Relaxed structures from a DFT study of these cases:
- Au (Fm-3m)
- pseudomorphic Au on Al(110)

They can include metastable forms and reference structures, such as a clean host or a free molecule. Learned potentials proposed many of the starting structures, and made any amorphous part.

Whole layers (Al11Au), relaxed in r2SCAN+rVV10 with the first 3 atoms held:
12
Lattice="2.821 0 0 0 3.9895 0 0 0 36.1" pbc="T T F"
Al 0 0 2
Al 1.411 1.995 3.411
Al 0 0 4.821
Al 1.411 1.995 6.213
Al 0 0 7.644
Al 1.411 1.995 9.07
Al 0 0 10.5
Al 1.411 1.995 11.879
Al 0 0 13.341
Al 1.411 1.995 14.637
Al 0 0 16.293
Au 1.411 1.995 17.264

Whole layers (Al11Au), relaxed in PBEsol with the first 3 atoms held:
12
Lattice="2.8386 0 0 0 4.0143 0 0 0 36.3245" pbc="T T F"
Al 0 0 2.012
Al 1.419 2.007 3.432
Al 0 0 4.851
Al 1.419 2.007 6.251
Al 0 0 7.689
Al 1.419 2.007 9.12
Al 0 0 10.559
Al 1.419 2.007 11.937
Al 0 0 13.42
Al 1.419 2.007 14.706
Al 0 0 16.412
Au 1.419 2.007 17.317

Whole layers (Al11Au), relaxed in rev-vdW-DF2 with the first 3 atoms held:
12
Lattice="2.8594 0 0 0 4.0438 0 0 0 36.5913" pbc="T T F"
Al 0 0 2.027
Al 1.43 2.022 3.457
Al 0 0 4.887
Al 1.43 2.022 6.294
Al 0 0 7.742
Al 1.43 2.022 9.181
Al 0 0 10.635
Al 1.43 2.022 12.013
Al 0 0 13.517
Al 1.43 2.022 14.798
Al 0 0 16.534
Au 1.43 2.022 17.443

Whole layers (Al11Au), relaxed in RPBE with the first 3 atoms held:
12
Lattice="2.8748 0 0 0 4.0656 0 0 0 36.7888" pbc="T T F"
Al 0 0 2.038
Al 1.437 2.033 3.476
Al 0 0 4.913
Al 1.437 2.033 6.331
Al 0 0 7.786
Al 1.437 2.033 9.236
Al 0 0 10.693
Al 1.437 2.033 12.091
Al 0 0 13.587
Al 1.437 2.033 14.898
Al 0 0 16.591
Au 1.437 2.033 17.589

Whole layers (Al11Au2), relaxed in PBEsol with the first 3 atoms held:
13
Lattice="2.8386 0 0 0 4.0143 0 0 0 36.3245" pbc="T T F"
Al 0 0 2.012
Al 1.419 2.007 3.432
Al 0 0 4.851
Al 1.419 2.007 6.254
Al 0 0 7.687
Al 1.419 2.007 9.105
Al 2.838 0 10.528
Al 1.419 2.007 11.923
Al 2.838 0 13.39
Al 1.419 2.007 14.721
Al 2.838 0 16.241
Au 1.419 2.007 17.382
Au 2.838 4.014 18.852

Whole layers (Al11Au2), relaxed in rev-vdW-DF2 with the first 3 atoms held:
13
Lattice="2.8594 0 0 0 4.0438 0 0 0 36.5913" pbc="T T F"
Al 0 0 2.027
Al 1.43 2.022 3.457
Al 0 0 4.887
Al 1.43 2.022 6.298
Al 0 0 7.741
Al 1.43 2.022 9.167
Al 0 0 10.602
Al 1.43 2.022 11.998
Al 0 0 13.486
Al 1.43 2.022 14.805
Al 0 0 16.359
Au 1.43 2.022 17.481
Au 0 0 19.018

Whole layers (Al11Au2), relaxed in RPBE with the first 3 atoms held:
13
Lattice="2.8748 0 0 0 4.0656 0 0 0 36.7888" pbc="T T F"
Al 0 0 2.038
Al 1.437 2.033 3.476
Al 0 0 4.913
Al 1.437 2.033 6.334
Al 0 0 7.784
Al 1.437 2.033 9.221
Al 0 0 10.663
Al 1.437 2.033 12.072
Al 0 0 13.561
Al 1.437 2.033 14.899
Al 0 0 16.459
Au 1.437 2.033 17.605
Au 0 0 19.189

Whole layers (Al11Au2), relaxed in r2SCAN+rVV10 with the first 3 atoms held:
13
Lattice="2.821 0 0 0 3.9895 0 0 0 36.1" pbc="T T F"
Al 0 0 2
Al 1.411 1.995 3.411
Al 0 0 4.821
Al 1.411 1.995 6.218
Al 0 0 7.647
Al 1.411 1.995 9.062
Al 0 0 10.486
Al 1.411 1.995 11.874
Al 0 0 13.34
Al 1.411 1.995 14.644
Al 0 0 16.211
Au 1.411 1.995 17.275
Au 1.411 0 19.147

Whole layers (Al11Au2), relaxed in r2SCAN+rVV10 with the first 3 atoms held:
13
Lattice="2.821 0 0 0 3.9895 0 0 0 36.1" pbc="T T F"
Al 0 0 2
Al 1.411 1.995 3.411
Al 0 0 4.821
Al 1.411 1.995 6.219
Al 0 0 7.642
Al 1.411 1.995 9.067
Al 0 0 10.466
Al 1.411 1.995 11.893
Al 0 0 13.278
Al 1.411 1.995 14.754
Al 0 0 16.066
Au 0 1.995 17.619
Au 1.411 0 18.999

Whole layers (Al11Au2), relaxed in r2SCAN+rVV10 with the first 3 atoms held:
13
Lattice="2.821 0 0 0 3.9895 0 0 0 36.1" pbc="T T F"
Al 0 0 2
Al 1.411 1.995 3.411
Al 0 0 4.821
Al 1.411 1.995 6.219
Al 0 0 7.643
Al 1.411 1.995 9.069
Al 0 0 10.475
Al 1.411 1.995 11.898
Al 0 0 13.289
Al 1.411 1.995 14.75
Al 0 0 16.076
Au 0 1.995 17.601
Au 0 0 19.428

Whole layers (Al11Au2), relaxed in r2SCAN+rVV10 with the first 3 atoms held:
13
Lattice="2.821 0 0 0 3.9895 0 0 0 36.1" pbc="T T F"
Al 0 0 2
Al 1.411 1.995 3.411
Al 0 0 4.821
Al 1.412 1.995 6.217
Al 0.003 0 7.646
Al 1.415 1.994 9.061
Al 0.006 3.989 10.48
Al 1.417 1.994 11.872
Al 0.008 3.989 13.328
Al 1.419 1.994 14.659
Al 0.009 3.989 16.171
Au 1.421 1.994 17.328
Au 0.01 3.989 18.843

Whole layers (Al11Au3), relaxed in PBEsol with the first 3 atoms held:
14
Lattice="2.8386 0 0 0 4.0143 0 0 0 36.3245" pbc="T T F"
Al 0 0 2.012
Al 1.419 2.007 3.432
Al 0 0 4.851
Al 1.421 2.007 6.262
Al 0.004 0 7.701
Al 1.425 2.007 9.128
Al 0.007 0 10.558
Al 1.428 2.007 11.949
Al 0.011 0 13.44
Al 1.431 2.007 14.756
Al 0.013 0 16.336
Au 1.433 2.007 17.382
Au 0.015 0 19.07
Au 1.435 2.007 20.387

Whole layers (Al11Au3), relaxed in rev-vdW-DF2 with the first 3 atoms held:
14
Lattice="2.8594 0 0 0 4.0438 0 0 0 36.5913" pbc="T T F"
Al 0 0 2.027
Al 1.43 2.022 3.457
Al 0 0 4.887
Al 1.43 2.023 6.305
Al 0 0.002 7.753
Al 1.43 2.024 9.189
Al 0 0.003 10.63
Al 1.43 2.025 12.022
Al 0 0.004 13.534
Al 1.43 2.026 14.843
Al 0 0.007 16.451
Au 1.43 2.029 17.489
Au 0 0.007 19.214
Au 1.43 2.03 20.589

Whole layers (Al11Au3), relaxed in RPBE with the first 3 atoms held:
14
Lattice="2.8748 0 0 0 4.0656 0 0 0 36.7888" pbc="T T F"
Al 0 0 2.038
Al 1.437 2.033 3.476
Al 0 0 4.913
Al 1.437 2.032 6.341
Al 0 4.065 7.796
Al 1.437 2.031 9.243
Al 0 4.063 10.69
Al 1.437 2.03 12.096
Al 0 4.062 13.607
Al 1.437 2.029 14.938
Al 0 4.06 16.545
Au 1.437 2.027 17.618
Au 0 4.059 19.391
Au 1.437 2.025 20.834

Whole layers (Al11Au3), relaxed in r2SCAN+rVV10 with the first 3 atoms held:
14
Lattice="2.821 0 0 0 3.9895 0 0 0 36.1" pbc="T T F"
Al 0 0 2
Al 1.411 1.995 3.411
Al 0 0 4.821
Al 1.411 1.995 6.223
Al 0 0 7.653
Al 1.411 1.995 9.076
Al 0 0 10.495
Al 1.411 1.995 11.885
Al 0 0 13.356
Al 1.411 1.995 14.679
Al 0 0 16.235
Au 1.411 1.995 17.322
Au 0 0 18.94
Au 0 1.995 20.761

Whole layers (Al11Au3), relaxed in r2SCAN+rVV10 with the first 3 atoms held:
14
Lattice="2.821 0 0 0 3.9895 0 0 0 36.1" pbc="T T F"
Al 0 0 2
Al 1.411 1.995 3.411
Al 0 0 4.821
Al 1.411 1.995 6.222
Al 0 0 7.655
Al 1.411 1.995 9.075
Al 0 0 10.499
Al 1.411 1.995 11.884
Al 0 0.001 13.365
Al 1.411 1.995 14.666
Al 0 0.001 16.266
Au 1.411 1.996 17.294
Au 1.411 0.001 19.241
Au 0 1.996 20.568

Whole layers (Al11Au3), relaxed in r2SCAN+rVV10 with the first 3 atoms held:
14
Lattice="2.821 0 0 0 3.9895 0 0 0 36.1" pbc="T T F"
Al 0 0 2
Al 1.411 1.995 3.411
Al 0 0 4.821
Al 1.411 1.994 6.223
Al 0 3.989 7.655
Al 1.411 1.994 9.073
Al 0 3.988 10.499
Al 1.411 1.993 11.883
Al 0 3.988 13.368
Al 1.411 1.993 14.664
Al 0 3.987 16.275
Au 1.411 1.991 17.284
Au 1.411 3.986 19.162
Au 1.411 1.991 20.939

Whole layers (Al11Au3), relaxed in r2SCAN+rVV10 with the first 3 atoms held:
14
Lattice="2.821 0 0 0 3.9895 0 0 0 36.1" pbc="T T F"
Al 0 0 2
Al 1.411 1.995 3.411
Al 0 0 4.821
Al 1.411 1.995 6.221
Al 0 0 7.645
Al 1.411 1.995 9.074
Al 0 0 10.475
Al 1.411 1.995 11.896
Al 0 0 13.289
Al 1.411 1.995 14.763
Al 0 0 16.091
Au 0 1.995 17.643
Au 1.411 0 19.268
Au 0 1.995 20.651

Whole layers (Al11Au3), relaxed in r2SCAN+rVV10 with the first 3 atoms held:
14
Lattice="2.821 0 0 0 3.9895 0 0 0 36.1" pbc="T T F"
Al 0 0 2
Al 1.411 1.995 3.411
Al 0 0 4.821
Al 1.411 1.995 6.22
Al 0 0 7.644
Al 1.411 1.994 9.071
Al 0 3.989 10.471
Al 1.411 1.994 11.891
Al 0 3.988 13.282
Al 1.411 1.993 14.757
Al 0 3.988 16.087
Au 0 1.993 17.638
Au 1.411 3.988 19.136
Au 1.411 1.993 20.946

Whole layers (Al11Au3), relaxed in r2SCAN+rVV10 with the first 3 atoms held:
14
Lattice="2.821 0 0 0 3.9895 0 0 0 36.1" pbc="T T F"
Al 0 0 2
Al 1.411 1.995 3.411
Al 0 0 4.821
Al 1.411 1.995 6.221
Al 0 0 7.646
Al 1.411 1.995 9.071
Al 0 0 10.475
Al 1.411 1.995 11.895
Al 0 0 13.295
Al 1.411 1.995 14.761
Al 0 0 16.085
Au 0 1.995 17.605
Au 0 0 19.5
Au 1.411 1.995 20.825

Whole layers (Al11Au3), relaxed in r2SCAN+rVV10 with the first 3 atoms held:
14
Lattice="2.821 0 0 0 3.9895 0 0 0 36.1" pbc="T T F"
Al 0 0 2
Al 1.411 1.995 3.411
Al 0 0 4.821
Al 1.411 1.995 6.219
Al 0 0 7.641
Al 1.411 1.995 9.062
Al 0 0 10.463
Al 1.411 1.995 11.882
Al 0 0 13.279
Al 1.411 1.995 14.746
Al 0 0 16.056
Au 0 1.995 17.553
Au 0 0 19.38
Au 0 1.995 21.157

Whole layers (Al11Au3), relaxed in r2SCAN+rVV10 with the first 3 atoms held:
14
Lattice="2.821 0 0 0 3.9895 0 0 0 36.1" pbc="T T F"
Al 0 0 2
Al 1.411 1.995 3.411
Al 0 0 4.821
Al 1.413 1.995 6.223
Al 0.004 0.001 7.656
Al 1.417 1.996 9.078
Al 0.008 0.001 10.499
Al 1.421 1.996 11.889
Al 0.012 0.002 13.361
Al 1.424 1.997 14.682
Al 0.015 0.002 16.239
Au 1.426 1.997 17.319
Au 0.017 0.003 19.025
Au 1.427 1.998 20.414

Whole layers (Al11Au), relaxed in r2SCAN+rVV10 with the first 3 atoms held:
12
Lattice="2.821 0 0 0 3.9895 0 0 0 36.1" pbc="T T F"
Al 0 0 2
Al 1.411 1.995 3.411
Al 0 0 4.821
Al 1.411 1.995 6.224
Al 0 0 7.655
Al 1.411 1.995 9.089
Al 0 0 10.499
Al 1.411 1.995 11.917
Al 0 0 13.302
Al 1.411 1.995 14.726
Au 0 0 16.233
Al 1.411 1.995 17.548

Whole layers (Al11Au), relaxed in PBEsol with the first 3 atoms held:
12
Lattice="2.8386 0 0 0 4.0143 0 0 0 36.3245" pbc="T T F"
Al 0 0 2.012
Al 1.419 2.007 3.432
Al 0 0 4.851
Al 1.419 2.007 6.266
Al 0 0 7.701
Al 1.419 2.007 9.144
Al 0 0 10.56
Al 1.419 2.007 11.988
Al 0 0 13.382
Al 1.419 2.007 14.809
Au 0 0 16.314
Al 1.419 2.007 17.615

Whole layers (Al11Au), relaxed in rev-vdW-DF2 with the first 3 atoms held:
12
Lattice="2.8594 0 0 0 4.0438 0 0 0 36.5913" pbc="T T F"
Al 0 0 2.027
Al 1.43 2.022 3.457
Al 0 0 4.887
Al 1.43 2.022 6.311
Al 0 0 7.753
Al 1.43 2.022 9.208
Al 0 0 10.63
Al 1.43 2.022 12.068
Al 0 0 13.47
Al 1.43 2.022 14.913
Au 0 0 16.432
Al 1.43 2.022 17.777

Whole layers (Al11Au), relaxed in RPBE with the first 3 atoms held:
12
Lattice="2.8748 0 0 0 4.0656 0 0 0 36.7888" pbc="T T F"
Al 0 0 2.038
Al 1.437 2.033 3.476
Al 0 0 4.913
Al 1.437 2.033 6.346
Al 0 0 7.799
Al 1.437 2.033 9.261
Al 0 0 10.696
Al 1.437 2.033 12.136
Al 0 0 13.557
Al 1.437 2.033 15.004
Au 0 0 16.606
Al 1.437 2.033 17.889
